Relaxed structures: F-43m ZnSe(110) on I4/mmm Ba2ZnN2(001)

3 cells of ZnSe(110) on 4 of Ba2ZnN2(001), with [001] along [1-10]; the film is strained by +3.9% and −2.1% in the plane and −1.1% along its normal. The learned potential PET-MAD placed the film on the substrate, for up to three pairs of terminations. DFT then relaxed up to 6 Å on each side of the interface, with the rest of the substrate held and the rest of the film rigid, and the same atoms of each slab alone.

The interface (32 Ba, 32 N, 30 Se and 46 Zn atoms), relaxed in r2SCAN+rVV10:
140
Lattice="4.1458 4.1458 0 -8.2916 8.2916 0 0 0 60.48" pbc="T T F"
Ba -4.135 4.144 7.848
Ba 0.011 4.144 7.848
Ba -8.281 8.29 7.848
Ba -4.135 8.29 7.848
N -2.063 2.071 8.235
N -6.208 6.216 8.235
N -2.063 6.216 8.235
N -6.208 10.362 8.235
Zn -2.07 2.073 10.041
Zn -6.216 6.219 10.041
Zn -2.07 6.219 10.041
Zn -6.216 10.364 10.041
N -2.077 2.079 11.858
N 2.069 2.079 11.858
N -6.223 6.224 11.858
N -2.077 6.224 11.858
Ba -0.003 4.145 11.999
Ba 4.143 4.145 11.999
Ba -4.149 8.291 11.999
Ba -0.003 8.291 11.999
Ba -2.073 2.073 14.433
Ba 2.073 2.073 14.433
Ba -6.219 6.219 14.433
Ba -2.073 6.219 14.433
N 0 0 14.615
N -4.146 4.146 14.615
N 0 4.146 14.615
N -4.146 8.291 14.615
Zn 0 0 16.439
Zn -4.146 4.146 16.439
Zn 0 4.146 16.439
Zn -4.146 8.291 16.439
N 0 0 18.263
N -4.146 4.146 18.263
N 0 4.146 18.263
N -4.146 8.291 18.263
Ba -2.073 2.073 18.445
Ba 2.073 2.073 18.445
Ba -6.219 6.219 18.445
Ba -2.073 6.219 18.445
Ba 0 0 20.89
Ba -4.146 4.146 20.89
Ba 0 4.146 20.89
Ba -4.146 8.292 20.89
N -2.073 2.073 21.072
N 2.073 2.073 21.072
N -6.219 6.219 21.072
N -2.073 6.219 21.072
Zn -2.073 2.073 22.896
Zn 2.073 2.073 22.896
Zn -6.219 6.219 22.896
Zn -2.073 6.219 22.896
N -2.073 2.073 24.72
N 2.073 2.073 24.72
N -6.219 6.219 24.72
N -2.073 6.219 24.72
Ba 0 0 24.902
Ba -4.146 4.146 24.902
Ba 0 4.146 24.902
Ba -4.146 8.291 24.902
Ba -2.079 2.098 27.381
Ba 2.066 2.101 27.362
Ba -6.231 6.247 27.398
Ba -2.079 6.245 27.355
N -0.005 4.051 27.464
N -4.152 8.208 27.501
N -0.001 8.209 27.477
N -4.147 12.352 27.488
Zn -0.015 0.149 29.299
Zn -4.17 4.303 29.285
Zn -0.029 4.288 29.271
Zn -4.182 8.421 29.313
N -0.068 0.578 31.046
N -4.232 4.721 31.033
N -0.053 4.724 31.013
N -4.18 8.844 31.068
Ba -2.119 6.417 31.411
Ba -2.134 2.223 31.529
Ba 2.049 2.253 31.457
Ba -6.292 6.313 31.644
Se 0.9 5.062 34.59
Se -1.866 7.84 34.567
Se -4.625 10.609 34.571
Zn -4.141 8.334 35.079
Zn -1.334 5.598 35.209
Zn 1.438 2.84 35.252
Zn 1.843 6.015 36.638
Zn -0.922 8.786 36.635
Zn -3.683 11.545 36.639
Se 0.126 1.535 36.732
Se -2.639 4.3 36.714
Se -5.403 7.065 36.674
Se -1.936 7.773 38.641
Se -4.694 10.53 38.645
Zn 1.172 2.583 38.72
Se 0.83 5.009 38.652
Zn -1.6 5.344 38.711
Zn -4.37 8.096 38.691
Se 0.127 1.54 40.647
Se -2.637 4.304 40.647
Zn 1.845 6.023 40.647
Se -5.401 7.068 40.647
Zn -0.919 8.787 40.647
Zn -3.683 11.55 40.647
Zn 1.154 2.568 42.621
Se 0.818 4.995 42.621
Zn -1.61 5.332 42.621
Se -1.946 7.759 42.621
Zn -4.374 8.095 42.621
Se -4.71 10.523 42.621
Se 0.127 1.54 44.595
Se -2.637 4.304 44.595
Zn 1.845 6.023 44.595
Se -5.401 7.068 44.595
Zn -0.919 8.787 44.595
Zn -3.683 11.55 44.595
Zn 1.154 2.568 46.569
Se 0.818 4.995 46.569
Zn -1.61 5.332 46.569
Se -1.946 7.759 46.569
Zn -4.374 8.095 46.569
Se -4.71 10.523 46.569
Zn 1.858 6.029 48.515
Zn -0.906 8.792 48.515
Zn -3.669 11.556 48.515
Se 0.142 1.549 48.558
Se -2.621 4.313 48.558
Se -5.385 7.077 48.558
Se 0.82 4.988 50.496
Se -1.943 7.752 50.496
Se -4.707 10.515 50.496
Zn 1.155 2.558 50.594
Zn -1.609 5.322 50.594
Zn -4.373 8.086 50.594
Zn -1.999 2.165 51.979
Zn -4.763 4.929 51.979
Zn -7.527 7.693 51.979
Se 0.211 1.61 52.622
Se -2.553 4.374 52.622
Se -5.317 7.138 52.622

The strained slab of F-43m ZnSe(110) alone (30 Se and 30 Zn atoms), relaxed in r2SCAN+rVV10:
60
Lattice="4.1458 4.1458 0 -8.2916 8.2916 0 0 0 32" pbc="T T F"
Se 0.89 5.069 6.987
Se -1.873 7.834 6.987
Se -4.637 10.598 6.985
Zn 1.446 2.861 7.629
Zn -1.318 5.625 7.63
Zn -4.082 8.39 7.63
Zn 1.833 6.018 9.015
Zn -0.929 8.783 9.014
Zn -3.693 11.546 9.014
Se 0.117 1.538 9.113
Se -2.645 4.302 9.114
Se -5.409 7.066 9.113
Se 0.823 5.009 11.05
Se -1.94 7.773 11.05
Se -4.703 10.536 11.049
Zn 1.158 2.578 11.093
Zn -1.607 5.343 11.094
Zn -4.37 8.105 11.094
Se 0.115 1.542 13.04
Se -2.649 4.306 13.04
Zn 1.833 6.025 13.039
Se -5.413 7.07 13.04
Zn -0.931 8.789 13.039
Zn -3.695 11.553 13.039
Zn 1.142 2.57 15.013
Se 0.806 4.997 15.014
Zn -1.622 5.334 15.013
Se -1.958 7.761 15.014
Zn -4.386 8.098 15.013
Se -4.722 10.525 15.014
Se 0.115 1.542 16.988
Se -2.649 4.306 16.988
Zn 1.833 6.025 16.988
Se -5.413 7.07 16.988
Zn -0.931 8.789 16.988
Zn -3.695 11.553 16.988
Zn 1.142 2.57 18.962
Se 0.806 4.997 18.962
Zn -1.622 5.334 18.962
Se -1.958 7.761 18.962
Zn -4.386 8.098 18.962
Se -4.722 10.525 18.962
Zn 1.846 6.031 20.907
Zn -0.917 8.795 20.907
Zn -3.681 11.559 20.907
Se 0.131 1.552 20.951
Se -2.633 4.315 20.951
Se -5.397 7.079 20.951
Se 0.809 4.99 22.889
Se -1.955 7.754 22.889
Se -4.719 10.518 22.889
Zn 1.143 2.561 22.987
Zn -1.621 5.324 22.987
Zn -4.385 8.088 22.987
Zn -2.011 2.167 24.372
Zn -4.775 4.931 24.372
Zn -7.539 7.695 24.372
Se 0.199 1.613 25.015
Se -2.565 4.376 25.015
Se -5.329 7.14 25.015
